Relaxed structures from a DFT study of gaseous AlH2(nBu); name: butyldihydridoaluminium

They can include metastable forms and fragments. An ion may have rearranged or come apart. Learned potentials proposed many of the starting structures.

The neutral form of AlH2(nBu) (1 Al, 4 C and 11 H atoms, singlet), relaxed in ωB97X-D3(BJ):
16
pbc="F F F"
Al 1.174 -1.253 0.891
H 1.739 -2.193 -0.262
H 0.789 -1.914 2.288
C -1.282 -0.8 -0.287
C -1.079 0.693 -0.551
C 0.398 1.1 -0.616
C 1.187 0.69 0.64
H -1.068 -1.075 0.768
H -0.673 -1.421 -0.968
H -2.328 -1.113 -0.427
H -1.59 1.272 0.238
H -1.575 0.959 -1.5
H 0.852 0.628 -1.507
H 0.457 2.189 -0.788
H 0.769 1.197 1.529
H 2.23 1.043 0.551

The cation of AlH2(nBu) (1 Al, 4 C and 11 H atoms, charge +1, doublet), relaxed in ωB97X-D3(BJ):
16
pbc="F F F"
Al 0.989 -1.392 0.746
H 1.729 -1.912 -0.523
H 0.771 -1.747 2.25
C -1.244 -0.809 -0.212
C -1.063 0.667 -0.572
C 0.414 1.079 -0.615
C 1.165 0.836 0.649
H -1.059 -1.001 0.875
H -0.672 -1.483 -0.881
H -2.286 -1.151 -0.307
H -1.611 1.29 0.153
H -1.517 0.858 -1.556
H 0.938 0.629 -1.476
H 0.492 2.178 -0.782
H 0.689 1.071 1.614
H 2.265 0.886 0.638

The anion of AlH2(nBu) (1 Al, 4 C and 11 H atoms, charge -1, doublet), relaxed in ωB97X-D3(BJ):
16
pbc="F F F"
Al 0.671 -2.966 0.654
H 1.409 -4.157 -0.198
H 1.512 -2.602 2.018
C -0.889 2.358 0.164
C -0.269 1.181 -0.592
C -0.163 -0.103 0.243
C 0.45 -1.305 -0.478
H -0.296 2.607 1.06
H -0.954 3.267 -0.46
H -1.909 2.113 0.507
H -0.863 0.969 -1.5
H 0.739 1.46 -0.95
H 0.426 0.12 1.154
H -1.174 -0.368 0.609
H -0.149 -1.543 -1.38
H 1.459 -1.03 -0.85
